Relaxed point defects in Ge4Te3Se (R3m)

Each is one defect in a periodic cell, named by the atoms that it adds and removes. Nearby atoms may have rearranged, and its site needn't be the most stable one. Unless it was free, the lattice is the bulk crystal's, which may come from another functional.

One Se vacancy (Ge24Se5Te18, charge +2), relaxed in r2SCAN+rVV10:
47
Lattice="0 -9.5102 -3.5949 0 0 10.7847 -12.3541 -2.3775 -3.5949" pbc="T T T"
Te -10.661 -10.552 -5.375
Ge -9.869 -5.889 -3.798
Ge -4.149 -9.659 -3.708
Ge -8.195 -9.512 -3.603
Ge -12.05 -10.311 -3.029
Se -7.976 -4.848 -2.472
Te -10.272 -8.238 -2.264
Te -6.16 -8.293 -2.191
Te -2.185 -8.311 -2.237
Te -4.094 -4.766 -2.157
Ge -8.126 -7.174 -0.155
Ge -10.029 -10.338 -0.054
Ge -6.015 -3.571 -0.132
Ge -6.304 -10.612 -0.028
Ge -4.109 -7.096 0.062
Ge -2.194 -3.339 0.248
Ge -0.073 -0.037 0.244
Se -8.134 -9.298 1.258
Se -4.275 -2.339 1.263
Te -12.351 -9.506 1.365
Te -4.019 -9.529 1.366
Te -10.267 -5.918 1.384
Te -2.044 -5.865 1.405
Te -6.198 -5.844 1.421
Te -8.13 -2.313 1.436
Ge -10.773 -3.133 1.687
Te -0.532 -2.038 2.026
Ge -3.962 -5.158 3.304
Ge -5.886 -8.438 3.392
Ge -2.086 -8.461 3.548
Ge -8.26 -4.791 3.519
Ge -10.528 -8.306 3.639
Ge -0.008 -4.755 3.574
Ge -1.322 -1.019 4.446
Te -10.482 -3.508 4.513
Se -3.994 -7.28 4.715
Te -6.284 -10.688 4.866
Te -8.347 -7.078 5.018
Te -2.135 -3.679 4.967
Te -6.332 -3.446 5.012
Ge -8.132 -2.686 6.941
Ge -0.22 -2.692 6.958
Ge -6.067 -5.99 7.103
Ge -1.991 -5.946 7.06
Ge -4.165 -2.427 7.223
Se -0.128 -4.765 8.404
Te -2.096 -1.249 8.599

One Se vacancy (Ge24Se5Te18, charge -2), relaxed in r2SCAN+rVV10:
47
Lattice="0 -9.5102 -3.5949 0 0 10.7847 -12.3541 -2.3775 -3.5949" pbc="T T T"
Te -10.345 -10.608 -5.638
Ge -4.033 -9.626 -3.756
Ge -9.949 -6.063 -3.821
Ge -12.038 -9.939 -3.574
Ge -6.141 -6.047 -3.571
Ge -8.2 -9.543 -3.394
Ge -0.035 -9.445 -3.443
Se -8.079 -4.885 -2.459
Te -10.242 -8.234 -2.164
Te -2.103 -8.242 -2.175
Te -4.166 -4.756 -2.083
Te -6.135 -8.287 -2.008
Ge -10.451 -11.004 -0.28
Ge -6.466 -10.638 0.049
Ge -8.198 -7.336 0.046
Ge -6.002 -3.515 -0.004
Ge -12.332 -7.117 0.11
Ge -2.156 -3.429 0.129
Ge -4.178 -7.086 0.183
Ge -11.686 -2.572 1.347
Se -4.118 -2.288 1.269
Te -4.098 -9.521 1.416
Se -8.181 -9.412 1.427
Te -10.25 -5.825 1.454
Te -6.227 -5.803 1.511
Te -2.056 -5.794 1.507
Te -8.269 -2.376 1.534
Te -0.151 -2.22 1.64
Ge -5.909 -8.508 3.236
Ge -3.917 -5.125 3.41
Ge -12.292 -4.942 3.385
Ge -1.957 -8.549 3.488
Ge -10.404 -8.251 3.464
Ge -8.334 -4.718 3.698
Ge -1.338 -1.109 3.811
Se -3.906 -7.364 4.611
Te -6.258 -10.637 4.948
Te -8.304 -7.121 5.029
Te -0.045 -7.129 5.021
Te -10.422 -3.567 5.041
Te -2.081 -3.516 4.992
Te -6.242 -3.442 5.087
Ge -1.863 -5.941 7.017
Ge -8.079 -2.675 7.007
Ge -4.213 -2.424 7.287
Se -0.004 -4.741 8.314
Te -2.107 -1.206 8.691

One Se vacancy (Ge24Se5Te18, charge +1, atomic moments summing to 0.6 μB), relaxed in r2SCAN+rVV10:
47
Lattice="0 -9.5102 -3.5949 0 0 10.7847 -12.3541 -2.3775 -3.5949" pbc="T T T"
Te -10.52 -10.592 -5.455
Ge -9.895 -5.854 -3.805
Ge -4.105 -9.67 -3.712
Ge -8.192 -9.487 -3.557
Ge -11.968 -10.208 -3.184
Se -7.996 -4.838 -2.439
Te -6.13 -8.288 -2.153
Te -2.144 -8.326 -2.201
Te -10.291 -8.187 -2.248
Te -4.095 -4.789 -2.124
Ge -10.024 -10.32 -0.066
Ge -8.152 -7.196 -0.098
Ge -5.99 -3.555 -0.109
Ge -6.313 -10.613 0.011
Ge -4.146 -7.105 0.105
Ge -2.138 -3.369 0.265
Ge -0.038 -0.039 0.254
Se -8.113 -9.308 1.319
Se -4.216 -2.339 1.272
Te -4.049 -9.528 1.41
Te -10.284 -5.943 1.403
Te -6.222 -5.829 1.44
Te -8.153 -2.298 1.441
Te -2.087 -5.85 1.455
Ge -10.942 -2.951 1.605
Te -0.364 -2.101 1.982
Ge -5.878 -8.476 3.322
Ge -3.994 -5.155 3.332
Ge -2.094 -8.506 3.539
Ge -10.483 -8.271 3.545
Ge -8.319 -4.741 3.505
Ge -0.025 -4.812 3.621
Ge -1.202 -1.095 4.389
Te -10.554 -3.454 4.457
Se -3.997 -7.315 4.698
Te -6.307 -10.682 4.885
Te -0.03 -7.171 4.977
Te -8.405 -7.022 5.016
Te -2.166 -3.661 4.966
Te -6.367 -3.44 5.019
Ge -0.187 -2.731 6.892
Ge -1.987 -5.998 7.045
Ge -8.169 -2.667 6.991
Ge -6.088 -5.993 7.14
Ge -4.196 -2.458 7.249
Se -0.109 -4.804 8.346
Te -2.125 -1.276 8.613

One Se vacancy (Ge24Se5Te18, charge -3, atomic moments summing to 0.6 μB), relaxed in r2SCAN+rVV10:
47
Lattice="0 -9.5102 -3.5949 0 0 10.7847 -12.3541 -2.3775 -3.5949" pbc="T T T"
Te -10.234 -10.714 -5.742
Ge -4.044 -9.658 -3.75
Ge -10.16 -5.976 -3.633
Ge -8.094 -9.58 -3.477
Ge -12.274 -2.426 -3.525
Ge -12.291 -9.679 -3.368
Se -8.243 -4.817 -2.441
Te -6.038 -8.292 -2.201
Te -1.998 -8.312 -2.165
Te -4.14 -4.814 -2.241
Te -10.174 -8.235 -2.06
Te -12.332 -4.74 -2.124
Ge -10.553 -10.989 -0.299
Ge -6.474 -10.677 -0.082
Ge -5.955 -3.486 0.037
Ge -2.031 -3.514 -0.018
Ge -8.22 -7.37 0.061
Ge -12.238 -7.118 0.06
Ge -3.984 -7.114 0.092
Se -4.008 -2.342 1.211
Se -8.21 -9.492 1.341
Te -10.171 -5.873 1.419
Te -4.056 -9.44 1.493
Te -6.057 -5.832 1.477
Te -1.957 -5.803 1.488
Te -8.163 -2.373 1.52
Ge -0.129 -9.3 1.788
Ge -10.331 -8.362 3.341
Ge -1.951 -8.626 3.387
Ge -12.303 -5.03 3.438
Ge -6.002 -8.297 3.621
Ge -4.147 -5.003 3.58
Ge -8.164 -4.81 3.616
Ge -1.734 -1.029 3.862
Se -12.286 -7.241 4.737
Te -0.018 -7.146 4.947
Te -6.154 -10.666 5.014
Te -8.255 -7.168 4.991
Se -4.212 -7.095 4.952
Te -10.288 -3.593 4.979
Te -6.128 -3.484 4.994
Te -2.015 -3.499 5.031
Ge -6.273 -6.014 7.025
Ge -1.87 -5.994 7.122
Ge -8.292 -2.57 7.093
Ge -4.075 -2.465 7.199
Te -1.942 -1.276 8.595

One Ge vacancy (Ge23Se6Te18, charge -2), loosely relaxed in r2SCAN+rVV10:
47
Lattice="0 -9.5102 -3.5949 0 0 10.7847 -12.3541 -2.3775 -3.5949" pbc="T T T"
Te -10.247 -10.646 -5.728
Ge -4.126 -9.711 -3.483
Ge -8.211 -9.476 -3.526
Ge -10.139 -5.857 -3.502
Ge -6.236 -5.855 -3.54
Ge -12.294 -2.423 -3.457
Se -8.219 -4.673 -2.272
Te -2.046 -8.266 -2.121
Te -10.3 -8.239 -2.131
Te -6.159 -8.217 -2.131
Te -4.12 -4.752 -2.132
Ge -10.584 -3.648 -0.128
Ge -10.12 -10.663 0.046
Ge -8.237 -7.351 -0.048
Ge -0.096 -7.3 0.032
Ge -12.318 -7.141 0.081
Ge -4.071 -7.086 0.08
Ge -5.97 -3.399 0.188
Se -8.224 -9.507 1.287
Se -0.064 -9.519 1.301
Te -4.176 -9.462 1.436
Te -10.25 -5.891 1.419
Te -6.19 -5.852 1.45
Te -2.037 -5.849 1.456
Te -0.024 -2.369 1.524
Te -8.244 -2.312 1.48
Se -4.211 -2.227 1.592
Ge -2.128 -8.278 3.456
Ge -4.124 -4.983 3.519
Ge -6.212 -1.29 3.473
Ge -10.449 -8.328 3.592
Ge -6.054 -8.315 3.591
Ge -2.004 -1.191 3.627
Ge -8.241 -4.783 3.666
Se -4.107 -7.173 4.825
Te -6.184 -10.657 5.03
Te -8.319 -7.129 5.034
Te -0.034 -7.127 5.035
Te -6.129 -3.561 5.015
Te -10.322 -3.511 5.032
Te -2.075 -3.524 5.043
Ge -0.076 -2.561 7.135
Ge -8.229 -2.51 7.103
Ge -1.938 -5.962 7.161
Ge -4.083 -2.416 7.281
Se -0.048 -4.787 8.432
Te -2.032 -1.21 8.686

One interstitial Se atom (Ge24Se7Te18, charge -2), relaxed in r2SCAN+rVV10:
49
Lattice="0 -9.5102 -3.5949 0 0 10.7847 -12.3541 -2.3775 -3.5949" pbc="T T T"
Te -10.219 -10.65 -5.867
Ge -3.885 -10.147 -3.793
Ge -12.343 -9.663 -3.799
Ge -10.156 -5.94 -3.696
Ge -12.236 -2.423 -3.586
Ge -8.175 -9.48 -3.505
Te -4.336 -4.956 -2.571
Se -8.208 -4.794 -2.545
Se -12.345 -11.766 -2.268
Te -6.126 -8.217 -2.277
Te -2.05 -8.429 -2.218
Te -10.336 -8.215 -2.184
Te -12.056 -4.595 -2.013
Se -3.003 -3.108 -0.36
Ge -8.276 -7.25 -0.054
Ge -4.09 -7.096 -0.102
Ge -12.312 -7.102 0.044
Ge -10.442 -3.46 0.023
Ge -6.509 -10.701 0.088
Ge -10.18 -10.523 0.092
Ge -5.797 -3.279 0.281
Te -1.965 -6.043 1.293
Te -4.205 -9.389 1.443
Te -10.266 -5.813 1.418
Te -6.091 -5.799 1.398
Se -8.543 -9.193 1.543
Te -8.288 -2.224 1.583
Ge -2.4 -3.316 1.937
Se -4.695 -1.881 2.073
Ge -2.061 -8.242 3.205
Ge -10.58 -8.341 3.49
Ge -4.155 -4.992 3.545
Ge -6.052 -8.38 3.564
Ge -8.271 -4.807 3.585
Ge -1.945 -1.071 3.758
Se -4.06 -7.211 4.749
Te -8.428 -7.153 4.93
Te -0.099 -7.067 4.967
Te -6.123 -3.584 4.991
Te -10.275 -3.458 4.954
Te -2.021 -3.441 5.198
Ge -6.371 -6.099 6.859
Ge -8.281 -2.62 6.943
Ge -2.047 -6.085 7.108
Ge -4.092 -2.467 7.069
Ge -0.138 -2.707 7.164
Te -1.996 -0.979 8.336
Se -0.257 -4.854 8.497
Te -6.206 -1.194 8.535

One interstitial Ge atom (Ge25Se6Te18, charge +2), relaxed in r2SCAN+rVV10:
49
Lattice="0 -9.5102 -3.5949 0 0 10.7847 -12.3541 -2.3775 -3.5949" pbc="T T T"
Te -10.318 -10.739 -5.848
Ge -12.163 -9.611 -3.62
Ge -10.18 -5.95 -3.643
Ge -8.125 -9.52 -3.546
Ge -4.071 -9.638 -3.169
Se -8.264 -4.798 -2.463
Te -4.216 -4.82 -2.489
Se -12.174 -11.712 -2.151
Te -10.184 -8.248 -2.147
Te -6.157 -8.229 -2.125
Te -2.034 -8.237 -2.046
Te -12.268 -4.635 -1.905
Ge -4.163 -2.366 -1.043
Ge -8.228 -7.299 0.005
Ge -12.226 -7.202 -0.01
Ge -4.006 -6.983 0.002
Ge -10.227 -10.672 0.083
Ge -10.357 -3.454 0.13
Ge -0.013 -0.075 0.06
Ge -6.343 -10.637 0.151
Ge -2.186 -3.269 0.584
Ge -5.892 -3.284 0.69
Se -8.308 -9.396 1.424
Te -10.215 -5.88 1.422
Te -4.083 -9.27 1.459
Te -6.141 -5.843 1.502
Te -1.965 -5.81 1.504
Te -8.173 -2.217 1.687
Se -4.032 -2.11 2.187
Ge -10.524 -8.434 3.517
Ge -6.11 -8.294 3.525
Ge -2.271 -8.314 3.524
Ge -4.129 -5.107 3.614
Ge -8.392 -4.873 3.597
Ge -1.876 -1.064 3.778
Te -10.446 -3.577 4.931
Te -6.229 -3.597 4.912
Te -2.016 -3.575 4.921
Se -4.177 -7.278 4.957
Te -8.378 -7.175 5.001
Te -0.019 -7.106 5.008
Ge -4.137 -2.627 6.686
Ge -8.349 -2.695 6.881
Ge -6.403 -6.023 6.969
Ge -0.048 -2.751 6.965
Ge -1.974 -6.027 7.072
Te -6.282 -1.293 8.256
Te -2.029 -1.26 8.254
Se -0.135 -4.859 8.371

One interstitial Ge atom (Ge25Se6Te18, charge +1, atomic moments summing to 0.5 μB), relaxed in r2SCAN+rVV10:
49
Lattice="0 -9.5102 -3.5949 0 0 10.7847 -12.3541 -2.3775 -3.5949" pbc="T T T"
Te -10.324 -10.706 -5.799
Ge -12.177 -9.632 -3.673
Ge -10.108 -5.954 -3.654
Ge -8.153 -9.501 -3.496
Ge -4.074 -9.612 -3.187
Te -4.19 -4.855 -2.515
Se -8.212 -4.781 -2.459
Se -12.177 -11.692 -2.166
Te -10.205 -8.238 -2.126
Te -6.204 -8.206 -2.04
Te -2.043 -8.234 -1.981
Te -12.21 -4.613 -1.858
Ge -4.07 -2.324 -0.996
Ge -10.218 -10.735 0.041
Ge -8.234 -7.335 -0.049
Ge -12.247 -7.199 -0.011
Ge -4.027 -6.974 -0.004
Ge -10.364 -3.472 0.129
Ge -0.006 -0.075 0.111
Ge -6.376 -10.645 0.155
Ge -2.201 -3.185 0.633
Ge -5.848 -3.271 0.663
Se -8.317 -9.431 1.386
Te -10.21 -5.878 1.429
Te -4.106 -9.272 1.454
Te -6.176 -5.815 1.491
Te -1.985 -5.753 1.488
Te -8.158 -2.223 1.671
Se -4.018 -2.083 2.201
Ge -10.552 -8.416 3.523
Ge -6.092 -8.329 3.5
Ge -2.232 -8.3 3.469
Ge -4.14 -5.125 3.562
Ge -8.444 -4.87 3.614
Ge -1.872 -1.075 3.76
Se -4.149 -7.301 4.911
Te -6.256 -3.6 4.943
Te -2.043 -3.582 4.927
Te -8.408 -7.191 4.995
Te -0.012 -7.137 4.971
Te -10.487 -3.57 4.984
Ge -4.148 -2.635 6.702
Ge -0.05 -2.771 6.928
Ge -8.315 -2.68 6.874
Ge -6.357 -6.051 6.993
Ge -1.984 -6.104 7.056
Te -2.023 -1.26 8.217
Te -6.278 -1.276 8.286
Se -0.16 -4.868 8.363

Se in place of one Ge atom (Ge23Se7Te18, charge +2), loosely relaxed in r2SCAN+rVV10:
48
Lattice="0 -9.5102 -3.5949 0 0 10.7847 -12.3541 -2.3775 -3.5949" pbc="T T T"
Te -10.168 -10.546 -5.607
Ge -4.17 -9.783 -3.699
Ge -8.269 -9.604 -3.59
Ge -10.064 -5.924 -3.618
Ge -6.258 -5.905 -3.563
Te -10.312 -8.287 -2.266
Se -8.194 -4.73 -2.292
Te -6.148 -8.277 -2.23
Te -2.139 -8.233 -2.157
Te -4.076 -4.714 -2.2
Ge -8.219 -7.342 -0.087
Ge -10.149 -10.668 0.046
Ge 0.001 -7.339 -0.029
Ge -6.059 -3.606 -0.041
Ge -2.273 -3.58 0.029
Ge -6.295 -10.642 0.055
Ge -4.177 -7.178 0.068
Ge -10.469 -3.536 0.084
Se -0.131 -0.081 0.441
Se -8.234 -9.495 1.314
Se -4.192 -2.411 1.287
Se -0.022 -9.486 1.393
Te -10.283 -5.925 1.394
Te -6.233 -5.912 1.396
Te -2.089 -5.935 1.38
Te -8.294 -2.423 1.405
Te -12.353 -9.488 1.528
Te -4.147 -9.496 1.471
Te -0.107 -2.527 1.587
Ge -4.117 -4.953 3.527
Ge -5.994 -8.267 3.622
Ge -12.287 -4.868 3.555
Ge -8.251 -4.676 3.639
Ge -0.022 -4.744 3.642
Ge -2.158 -8.298 3.719
Ge -10.356 -8.239 3.677
Ge -1.887 -1.14 3.66
Se -12.266 -7.055 4.921
Se -4.121 -7.1 4.942
Te -6.165 -10.613 5.022
Te -8.229 -7.022 5.045
Te -10.309 -3.481 5.046
Te -6.172 -3.496 5.01
Te -2.12 -3.526 4.993
Ge -1.751 -5.827 7.155
Ge -8.212 -2.557 7.152
Ge -4.092 -2.355 7.221
Te -2.048 -1.179 8.644

Se in place of one Ge atom (Ge23Se7Te18, charge +1, atomic moments summing to 0.7 μB), loosely relaxed in r2SCAN+rVV10:
48
Lattice="0 -9.5102 -3.5949 0 0 10.7847 -12.3541 -2.3775 -3.5949" pbc="T T T"
Te -10.092 -10.485 -5.584
Ge -4.174 -9.779 -3.728
Ge -12.314 -9.693 -3.663
Ge -8.254 -9.572 -3.565
Ge -10.079 -5.93 -3.611
Ge -6.26 -5.919 -3.552
Se -8.22 -4.726 -2.284
Se -12.333 -11.848 -2.244
Te -10.33 -8.276 -2.231
Te -6.154 -8.292 -2.206
Te -2.246 -8.237 -2.176
Te -4.098 -4.736 -2.209
Ge -8.205 -7.339 -0.091
Ge -10.124 -10.688 0.019
Ge -6.041 -3.611 -0.042
Ge -2.238 -3.588 0.033
Ge -6.262 -10.639 0.085
Ge -4.167 -7.168 0.094
Ge -10.423 -3.537 0.061
Se -0.156 -0.037 0.551
Se -8.225 -9.495 1.31
Se -4.175 -2.415 1.269
Te -10.291 -5.93 1.378
Te -6.234 -5.917 1.407
Te -2.085 -5.93 1.397
Te -8.257 -2.396 1.429
Te -12.347 -9.496 1.503
Te -4.119 -9.48 1.513
Te -0.12 -2.544 1.602
Ge -12.3 -4.89 3.52
Ge -4.126 -4.934 3.536
Ge -5.996 -8.275 3.626
Ge -0.034 -4.769 3.628
Ge -8.279 -4.687 3.648
Ge -1.861 -1.138 3.649
Ge -2.165 -8.299 3.713
Ge -10.332 -8.237 3.673
Se -12.292 -7.063 4.884
Te -6.187 -10.635 5.008
Se -4.127 -7.093 4.951
Te -10.346 -3.488 5.027
Te -6.2 -3.501 5.03
Te -2.125 -3.524 5.002
Te -8.24 -7.035 5.065
Ge -1.775 -5.857 7.119
Ge -8.21 -2.548 7.149
Ge -4.105 -2.366 7.204
Te -2.066 -1.186 8.61

Te in place of one Ge atom (Ge23Se6Te19, charge +2), loosely relaxed in r2SCAN+rVV10:
48
Lattice="0 -9.5102 -3.5949 0 0 10.7847 -12.3541 -2.3775 -3.5949" pbc="T T T"
Te -10.114 -10.548 -5.675
Ge -4.178 -9.743 -3.664
Ge -12.349 -9.698 -3.623
Ge -10.094 -5.943 -3.584
Ge -8.256 -9.561 -3.537
Ge -6.252 -5.92 -3.547
Se -8.209 -4.739 -2.296
Te -10.321 -8.294 -2.193
Te -6.172 -8.283 -2.181
Te -4.107 -4.721 -2.174
Te -2.206 -8.189 -2.135
Ge -6.291 -10.659 0.046
Ge -8.228 -7.32 -0.045
Ge -6.065 -3.575 -0.007
Ge -2.253 -3.576 0.03
Ge -10.147 -10.65 0.063
Ge -4.155 -7.171 0.071
Ge -12.345 -7.117 0.064
Ge -10.457 -3.526 0.066
Te -0.019 -0.065 0.198
Se -8.229 -9.483 1.334
Se -4.187 -2.392 1.306
Se -0.013 -9.474 1.389
Te -10.287 -5.898 1.421
Te -6.221 -5.897 1.435
Te -2.065 -5.927 1.408
Te -8.297 -2.394 1.429
Te -4.124 -9.511 1.452
Te -0.058 -2.572 1.539
Ge -4.126 -4.954 3.545
Ge -6.014 -8.288 3.621
Ge -10.394 -8.23 3.635
Ge -12.33 -4.89 3.566
Ge -8.198 -4.737 3.616
Ge -1.871 -1.138 3.633
Ge -2.166 -8.291 3.682
Se -12.316 -7.058 4.934
Se -4.128 -7.113 4.928
Te -6.177 -10.632 5.026
Te -8.254 -7.062 5.021
Te -10.285 -3.518 5.033
Te -6.159 -3.515 5.015
Te -2.094 -3.518 4.993
Te -0.027 -7.098 5.083
Ge -8.177 -2.573 7.133
Ge -1.826 -5.835 7.19
Ge -4.124 -2.389 7.23
Te -2.069 -1.164 8.629

Te in place of one Ge atom (Ge23Se6Te19, charge +1, atomic moments summing to 0.6 μB), loosely relaxed in r2SCAN+rVV10:
48
Lattice="0 -9.5102 -3.5949 0 0 10.7847 -12.3541 -2.3775 -3.5949" pbc="T T T"
Te -10.139 -10.579 -5.668
Ge -4.168 -9.731 -3.659
Ge -10.138 -5.925 -3.558
Ge -8.279 -9.582 -3.544
Te -0.025 -9.447 -3.542
Ge -6.233 -5.91 -3.542
Se -8.205 -4.74 -2.296
Te -10.335 -8.302 -2.207
Te -6.197 -8.284 -2.193
Te -2.22 -8.204 -2.129
Te -4.1 -4.707 -2.14
Ge -8.241 -7.323 -0.051
Ge -10.159 -10.65 0.043
Ge -0.004 -7.343 -0.047
Ge -6.048 -3.562 0.002
Ge -6.276 -10.653 0.054
Ge -4.162 -7.186 0.074
Ge -10.445 -3.56 0.068
Ge -2.169 -3.535 0.091
Se -8.233 -9.488 1.321
Se -4.165 -2.379 1.323
Se -0.009 -9.508 1.362
Te -10.32 -5.937 1.409
Te -6.239 -5.897 1.425
Te -2.074 -5.938 1.412
Te -8.285 -2.384 1.444
Te -4.128 -9.509 1.461
Te -0.044 -2.568 1.651
Ge -12.325 -4.908 3.543
Ge -0.016 -4.756 3.543
Ge -5.994 -8.291 3.614
Ge -4.124 -4.936 3.554
Ge -8.217 -4.748 3.619
Ge -1.869 -1.187 3.622
Ge -2.13 -8.262 3.697
Ge -10.373 -8.236 3.667
Se -12.307 -7.057 4.94
Se -4.118 -7.099 4.934
Te -6.187 -10.639 5.016
Te -10.301 -3.502 5.018
Te -6.183 -3.507 5.024
Te -2.103 -3.549 4.992
Te -8.233 -7.056 5.052
Te -0.012 -7.072 5.101
Ge -8.18 -2.583 7.129
Ge -1.838 -5.846 7.212
Ge -4.119 -2.386 7.237
Te -2.062 -1.15 8.621

Ge in place of one Se atom (Ge25Se5Te18, charge -2), loosely relaxed in r2SCAN+rVV10:
48
Lattice="0 -9.5102 -3.5949 0 0 10.7847 -12.3541 -2.3775 -3.5949" pbc="T T T"
Te -10.273 -10.689 -5.71
Ge -4.054 -9.656 -3.717
Ge -10.163 -5.901 -3.579
Ge -8.213 -9.506 -3.506
Ge -12.326 -2.387 -3.488
Ge -12.34 -9.667 -3.413
Se -8.222 -4.744 -2.357
Te -6.123 -8.268 -2.171
Te -2.06 -8.304 -2.15
Te -10.274 -8.208 -2.097
Te -4.162 -4.736 -2.143
Te -12.33 -4.674 -2.035
Ge -10.506 -10.931 -0.204
Ge -8.202 -7.361 -0.052
Ge -6.392 -10.631 0.03
Ge -5.969 -3.533 -0.034
Ge -4.088 -7.101 0.113
Ge -2.047 -3.502 0.057
Ge -10.55 -3.406 0.288
Se -4.057 -2.35 1.219
Se -8.251 -9.485 1.253
Te -10.259 -5.891 1.429
Te -6.155 -5.84 1.432
Te -4.136 -9.428 1.504
Te -2.043 -5.817 1.511
Te -8.221 -2.306 1.509
Ge -0.003 -9.371 1.662
Ge -1.852 -8.578 3.408
Ge -12.348 -5.002 3.492
Ge -10.419 -8.372 3.604
Ge -6.014 -8.258 3.608
Ge -4.166 -4.98 3.568
Ge -8.271 -4.8 3.634
Ge -0.015 -4.736 3.67
Ge -1.834 -1.025 3.858
Se -4.184 -7.09 4.906
Te -6.213 -10.631 5.005
Te -0.033 -7.111 5.023
Te -10.376 -3.583 4.988
Te -6.232 -3.491 5.007
Te -2.12 -3.497 5.032
Te -8.289 -7.12 5.055
Ge -6.262 -5.946 7.15
Ge -8.231 -2.534 7.109
Ge -1.914 -5.975 7.166
Ge -4.124 -2.421 7.217
Se -0.004 -4.825 8.438
Te -2.03 -1.234 8.598

Ge in place of one Te atom (Ge25Se6Te17, charge -2), loosely relaxed in r2SCAN+rVV10:
48
Lattice="0 -9.5102 -3.5949 0 0 10.7847 -12.3541 -2.3775 -3.5949" pbc="T T T"
Te -10.277 -10.694 -5.776
Ge -4.049 -9.705 -3.68
Ge -8.241 -9.519 -3.591
Ge -10.136 -5.906 -3.572
Ge -6.292 -5.905 -3.509
Te -10.332 -8.295 -2.256
Se -8.243 -4.709 -2.262
Te -6.171 -8.297 -2.199
Te -2.089 -8.293 -2.227
Te -12.345 -4.744 -2.071
Te -4.163 -4.733 -2.115
Ge -8.199 -7.301 -0.084
Ge -0.025 -7.332 -0.073
Ge -10.121 -10.685 0.032
Ge -4.08 -7.115 0.031
Ge -6.007 -3.521 0.007
Ge -6.278 -10.647 0.106
Ge -10.445 -3.504 0.127
Ge -2.119 -3.53 0.103
Ge -0.021 -0.049 0.053
Te -6.195 -5.902 1.349
Se -4.088 -2.365 1.328
Se -8.214 -9.462 1.365
Se -0.054 -9.488 1.379
Te -10.303 -5.906 1.444
Te -4.139 -9.444 1.513
Te -2.023 -5.903 1.464
Te -8.251 -2.311 1.485
Ge -6.009 -8.283 3.643
Ge -8.29 -4.766 3.612
Ge -10.415 -8.328 3.663
Ge -2.184 -8.27 3.708
Ge -3.886 -4.768 3.756
Ge -0.245 -4.618 3.847
Ge -1.973 -1.372 3.803
Te -6.169 -10.681 4.893
Te -10.354 -3.539 4.923
Se -4.101 -7.071 4.985
Te -6.161 -3.527 5.016
Te -8.298 -7.088 5.054
Te -0.021 -7.073 5.064
Ge -2.119 -3.511 5.209
Ge -0.229 -2.724 6.96
Ge -1.961 -5.872 7.118
Ge -3.934 -2.55 7.069
Ge -8.213 -2.543 7.069
Se -0.054 -4.788 8.473
Te -2.064 -1.165 8.577
